Relaxed structures from a DFT study of atomic F adsorbed on Si-terminated ZrSi2(021) (axes c < a < b)

They can include metastable forms and reference structures, such as a clean host or a free molecule. Learned potentials proposed many of the starting structures, and made any amorphous part.

A slab (FSi36Zr18), relaxed in rev-vdW-DF2 with the first 30 atoms held:
55
Lattice="9.9472 0 0 -3.7619 9.2084 0 0 0 25" pbc="T T F"
Si 2.498 0.55 6
Si 4.559 3.619 6
Si 6.621 6.689 6
Si 7.399 1.712 6.352
Si -0.487 4.781 6.352
Si 1.575 7.851 6.352
Zr 9.669 0.187 7.045
Zr 1.783 3.256 7.045
Zr 3.845 6.326 7.045
Zr 4.782 1.242 7.301
Zr 6.844 4.311 7.301
Zr -1.041 7.381 7.301
Si -0.833 2.787 7.994
Si 1.229 5.856 7.994
Si 3.291 8.926 7.994
Si 2.007 0.879 8.345
Si 4.068 3.949 8.345
Si 6.13 7.018 8.345
Si 5.917 2.707 9.291
Si -1.969 5.777 9.291
Si 0.093 8.846 9.291
Si 8.756 0.8 9.642
Si 0.871 3.869 9.642
Si 2.932 6.939 9.642
Zr 3.141 2.345 10.335
Zr 5.202 5.414 10.335
Zr -2.683 8.484 10.335
Zr 6.14 0.33 10.591
Zr 8.202 3.4 10.591
Zr 0.316 6.469 10.591
Si 0.501 1.891 11.253
Si 2.581 4.965 11.269
Si 4.626 8.011 11.269
Si 5.413 3.056 11.661
Si -2.482 6.112 11.661
Si -0.391 9.172 11.655
Si 7.248 1.819 12.585
Si -0.643 4.88 12.585
Si 1.425 7.952 12.595
Si 2.286 2.98 12.973
Si 4.348 5.988 13.016
Si -3.594 9.034 12.973
Zr 4.603 1.393 13.639
Zr 6.647 4.444 13.646
Zr -1.248 7.49 13.639
Zr -0.371 2.477 13.861
Zr 1.689 5.551 13.864
Zr 3.747 8.615 13.864
Si 1.934 0.928 14.295
Si 3.902 4.065 14.553
Si 5.96 7.128 14.552
Si 7.048 1.946 14.925
Si -0.836 5.017 14.925
Si 1.223 8.088 14.937
F 0.974 1.574 15.585

A slab (FSi36Zr18), relaxed in rev-vdW-DF2 with the first 30 atoms held:
55
Lattice="9.9472 0 0 -3.7619 9.2084 0 0 0 25" pbc="T T F"
Si 2.498 0.55 6
Si 4.559 3.619 6
Si 6.621 6.689 6
Si 7.399 1.712 6.352
Si -0.487 4.781 6.352
Si 1.575 7.851 6.352
Zr 9.669 0.187 7.045
Zr 1.783 3.256 7.045
Zr 3.845 6.326 7.045
Zr 4.782 1.242 7.301
Zr 6.844 4.311 7.301
Zr -1.041 7.381 7.301
Si -0.833 2.787 7.994
Si 1.229 5.856 7.994
Si 3.291 8.926 7.994
Si 2.007 0.879 8.345
Si 4.068 3.949 8.345
Si 6.13 7.018 8.345
Si 5.917 2.707 9.291
Si -1.969 5.777 9.291
Si 0.093 8.846 9.291
Si 8.756 0.8 9.642
Si 0.871 3.869 9.642
Si 2.932 6.939 9.642
Zr 3.141 2.345 10.335
Zr 5.202 5.414 10.335
Zr -2.683 8.484 10.335
Zr 6.14 0.33 10.591
Zr 8.202 3.4 10.591
Zr 0.316 6.469 10.591
Si 0.516 1.881 11.284
Si 2.577 4.957 11.279
Si 4.633 8.018 11.279
Si 5.402 3.056 11.662
Si -2.486 6.122 11.662
Si -0.426 9.195 11.659
Si 7.236 1.827 12.594
Si -0.654 4.888 12.594
Si 1.381 7.981 12.624
Si 2.258 2.936 13.01
Si 4.33 6 13
Si -3.564 9.077 13.01
Zr 4.562 1.404 13.612
Zr 6.631 4.455 13.641
Zr -1.275 7.524 13.612
Zr -0.387 2.487 13.885
Zr 1.677 5.58 13.885
Zr 3.715 8.616 13.886
Si 1.851 0.984 14.515
Si 3.878 4.076 14.518
Si 5.94 7.146 14.518
Si 7.021 1.946 14.932
Si -0.845 5.043 14.932
Si 1.29 8.043 15.086
F 0.719 8.424 16.574
